Monoclinic HfTh2O3I6 from first principles

This crystal was modelled from ThOI2 (R3m; itself a constructed crystal) by replacing 33.3% of the Th by Hf in an ordered pattern.

How was it computed?
r2SCAN+D3(BJ): meta-GGA DFT (our DFT code), gave the structure
HSE06+D3(BJ): hybrid DFT (our DFT code), relaxed for itself

Computing times, on virtual CPUs of a shared AMD EPYC server
Method | k-points | One run
r2SCAN+D3(BJ) (our DFT code) | 4×4×3 | 1.9 min on 1 CPU
SCAN (VASP) | 4×4×3 | not given
DD-RSH-CAM+SOC (our DFT code) | 3×3×2 | 6.8 min on 6 CPUs
HSE06+D3(BJ) (our DFT code) | 3×3×2 | 1.8 min on 2 CPUs
One run is the wall time to compute the 12-atom cell from scratch, at fixed geometry with those k-points, plus any analysis of its bands, orbitals and charges, which differs between methods. One run of DD-RSH-CAM+SOC (our DFT code) leaves out the run for its permittivity. Semilocal runs correct the energies, forces and stresses of HSE06+D3(BJ) (our DFT code) for a coarse k-mesh, and a single run's time leaves them out.

Spin-orbit coupling is left out of the properties listed below, though the crystal holds I and Th. The formation energy's elemental references include the I2 molecule. HSE06+D3(BJ) (our DFT code): In tests on layered crystals, this functional made a layer's own lattice about 1% too small, and put the layers about 3% too close. The HSE06+D3(BJ) k-mesh is coarse, which can put its gap about 0.05 eV off.

Where are the atoms?
{"space_group": "Cm (No. 8)", "abc_angstrom": [6.785, 11.753, 8.519], "angles": [90, 105.4, 90], "sites": [["O", "4b", 0.1538, 0.1539, 0.9998], ["O", "2a", 0.6923, 0, 0.9998], ["I", "4b", 0.4312, 0.3356, 0.2864], ["I", "2a", 0.4237, 0, 0.2862], ["I", "2a", 0.233, 0, 0.7134], ["I", "4b", 0.2399, 0.3357, 0.713], ["Hf", "2a", 0.0002, 0, 0.0003], ["Th", "4b", 0.5, 0.1667, 0.9995]]}

What is known of its stability?
At 0 K, r2SCAN+D3(BJ) finds no imaginary vibration at the zone centre. Its r2SCAN+D3(BJ) energy of mixing from ThOI2 and HfOI2 in the R3m structure is +14 meV/atom.

What does the calculation predict?
Property | Method and value
Band gap (eV) | r2SCAN+D3(BJ) gives 1.58, HSE06+D3(BJ) gives 2.01
Formation energy (eV/atom) | r2SCAN+D3(BJ) gives −2.452
Volume per atom (Å³) | r2SCAN+D3(BJ) gives 27.29, HSE06+D3(BJ) gives 25.79
Bulk modulus (GPa) | HSE06+D3(BJ) gives 51

In r2SCAN+D3(BJ) the gap is direct in this ordered cell; the valence edge is mainly I p; the conduction edge is mainly Th d and Th f. LDA in the program VASP disagrees on the band gap, giving 0.99 eV. BEEF-vdW in the program VASP disagrees on the bulk modulus, giving 31 GPa.